Relaxed crystal structures

Co3Ga7 (Im-3m), relaxed in r2SCAN:
{"group": "Im-3m", "cell": {"a": 8.374}, "sites": [["Co", "12e", 0.3558, 0, 0], ["Ga", "12d", 0.25, 0, 0.5], ["Ga", "16f", 0.1582, 0.1582, 0.1582]]}

CoGa2 (Fddd), relaxed in r2SCAN:
{"group": "Fddd", "origin": 1, "cell": {"a": 8.12, "b": 4.596, "c": 8.498}, "sites": [["Co", "8a", 0, 0, 0], ["Ga", "16e", 0.3279, 0, 0]]}

CoGa2 (P4/mmm), relaxed in r2SCAN:
{"group": "P4/mmm", "cell": {"a": 4.085, "c": 2.626}, "sites": [["Co", "1a", 0, 0, 0], ["Ga", "2e", 0, 0.5, 0.5]]}
